Relaxed structures from a DFT study of NH3 adsorbed on fluorinated monoclinic HfO2(001), with 7.6 bridging F per nm²

They can include metastable forms and reference structures, such as a clean host or a free molecule. Learned potentials proposed many of the starting structures, and made any amorphous part.

A slab (F16H3Hf32NO56), relaxed in r2SCAN+rVV10 with the first 28 atoms held:
108
Lattice="10.179 0 0 0 10.3684 0 0 0 27" pbc="T T F"
F 4.031 1.17 5
F 9.121 1.17 5
F 4.032 6.354 5
F 9.121 6.354 5
O 4.256 3.743 5.235
O 9.346 3.743 5.235
O 4.256 8.927 5.235
O 9.346 8.927 5.235
F 1.398 0.967 5.609
F 6.487 0.967 5.609
F 1.398 6.151 5.609
F 6.488 6.151 5.609
Hf 3.034 4.912 6.149
Hf 8.123 4.912 6.149
Hf 3.034 10.096 6.149
Hf 8.123 10.096 6.149
Hf 0.001 2.387 6.374
Hf 5.09 2.387 6.374
Hf 0.001 7.572 6.374
Hf 5.09 7.572 6.374
O 1.676 3.53 6.748
O 6.765 3.53 6.748
O 1.676 8.714 6.748
O 6.765 8.714 6.748
O 3.606 1.24 7.465
O 8.695 1.24 7.466
O 3.606 6.424 7.466
O 8.695 6.424 7.465
O 4.035 3.889 7.776
O 9.129 3.889 7.772
O 4.037 9.072 7.768
O 9.127 9.073 7.767
O 0.852 1.599 8.262
O 5.943 1.597 8.26
O 0.854 6.781 8.267
O 5.941 6.781 8.264
Hf 2.455 2.778 8.671
Hf 7.55 2.773 8.663
Hf 2.461 7.959 8.666
Hf 7.55 7.956 8.662
Hf 4.705 0.228 9.11
Hf 9.796 0.227 9.11
Hf 4.706 5.411 9.115
Hf 9.807 5.406 9.119
O 6.362 4.221 9.445
O 1.268 9.402 9.448
O 6.355 9.399 9.447
O 1.276 4.218 9.468
O 3.137 1.329 10.057
O 8.229 1.324 10.051
O 3.139 6.509 10.061
O 8.233 6.508 10.056
O 8.711 3.844 10.347
O 3.613 9.029 10.342
O 8.7 9.03 10.336
O 3.621 3.852 10.364
O 0.4 0.957 10.947
O 5.482 0.954 10.943
O 0.396 6.129 10.966
O 5.485 6.132 10.956
Hf 7.138 4.937 11.283
Hf 2.07 4.955 11.323
Hf 2.053 10.131 11.283
Hf 7.135 10.131 11.276
Hf 4.292 2.403 11.742
Hf 9.402 2.406 11.734
Hf 4.281 7.574 11.74
Hf 9.374 7.581 11.724
O 5.938 3.53 12.105
O 0.842 3.562 12.14
O 0.805 8.755 12.113
O 5.902 8.754 12.127
O 2.71 1.291 12.643
O 7.823 1.279 12.63
O 7.78 6.467 12.641
O 2.7 6.492 12.655
O 8.261 3.937 12.928
O 3.148 9.127 12.916
O 8.244 9.118 12.912
O 3.182 3.947 12.977
O 5.094 1.603 13.636
O 10.167 1.661 13.666
O 5.043 6.861 13.657
O 10.104 6.867 13.659
Hf 6.774 2.737 13.992
Hf 1.683 2.784 14.029
Hf 1.641 7.955 13.996
Hf 6.748 7.962 13.988
Hf 8.822 0.257 14.247
Hf 3.718 0.254 14.25
Hf 8.786 5.448 14.26
Hf 3.721 5.483 14.393
F 5.373 4.094 14.705
F 0.272 4.233 14.76
F 0.296 9.418 14.778
F 5.374 9.384 14.789
O 2.506 1.417 15.186
O 7.595 1.403 15.184
O 2.328 6.581 15.182
O 7.51 6.58 15.189
F 7.816 3.977 15.399
F 2.767 9.136 15.39
F 7.842 9.144 15.377
F 2.714 3.971 15.458
H 5.779 6.009 16.306
N 4.763 5.96 16.416
H 4.423 6.839 16.792
H 4.555 5.237 17.098
